Relaxed crystal structures

Y6GaSi2 (P-62m), relaxed in r2SCAN:
{"group": "P-62m", "cell": {"a": 7.922, "c": 4.281}, "sites": [["Y", "3f", 0.2581, 0, 0], ["Y", "3g", 0.5903, 0, 0.5], ["Si", "2c", "1/3", "2/3", 0], ["Ga", "1b", 0, 0, 0.5]]}

Y6GaSi2 (P-62m), relaxed in PBEsol:
{"group": "P-62m", "cell": {"a": 7.813, "c": 4.187}, "sites": [["Y", "3f", 0.2686, 0, 0], ["Y", "3g", 0.5935, 0, 0.5], ["Si", "2c", "1/3", "2/3", 0], ["Ga", "1b", 0, 0, 0.5]]}

ScCu6Si2 (P-3m1), relaxed in r2SCAN:
{"group": "P-3m1", "cell": {"a": 4.015, "c": 8.491}, "sites": [["Sc", "1a", 0, 0, 0], ["Si", "2d", "1/3", "2/3", 0.1968], ["Cu", "2d", "1/3", "2/3", 0.7756], ["Cu", "2c", 0, 0, 0.3471], ["Cu", "2d", "1/3", "2/3", 0.4749]]}

CaAu6Si2 (P4/mmm), relaxed in r2SCAN:
{"group": "P4/mmm", "cell": {"a": 4.417, "c": 8.469}, "sites": [["Ca", "1a", 0, 0, 0], ["Au", "1b", 0, 0, 0.5], ["Au", "1d", 0.5, 0.5, 0.5], ["Au", "4i", 0, 0.5, 0.272], ["Si", "2h", 0.5, 0.5, 0.1397]]}

CaAu6Si2 (R-3m), relaxed in r2SCAN:
{"group": "R-3m", "cell": {"a": 6.723, "c": 13.605}, "sites": [["Ca", "3a", 0, 0, 0], ["Si", "6c", 0, 0, 0.3728], ["Au", "18h", 0.5267, 0.4733, 0.1053]]}

Au3Si (R-3m), no spin, relaxed in r2SCAN:
{"group": "R-3m", "cell": {"a": 6.709, "c": 13.658}, "sites": [["Si", "6c", 0, 0, 0.3727], ["Au", "18h", 0.5271, 0.4729, 0.1048]]}

Dy6TlSi2 (Immm), relaxed in r2SCAN:
{"group": "Immm", "cell": {"a": 9.472, "b": 9.662, "c": 10.281}, "sites": [["Dy", "8l", 0, 0.204, 0.2399], ["Dy", "8m", 0.2969, 0, 0.3208], ["Dy", "8n", 0.277, 0.1836, 0], ["Tl", "2a", 0, 0, 0], ["Tl", "2c", 0.5, 0.5, 0], ["Si", "4g", 0, 0.3699, 0], ["Si", "4j", 0.5, 0, 0.1159]]}

Dy6TlSi2 (P-62m), relaxed in r2SCAN:
{"group": "P-62m", "cell": {"a": 7.948, "c": 4.349}, "sites": [["Dy", "3f", 0.2688, 0, 0], ["Dy", "3g", 0.5895, 0, 0.5], ["Si", "2c", "1/3", "2/3", 0], ["Tl", "1b", 0, 0, 0.5]]}
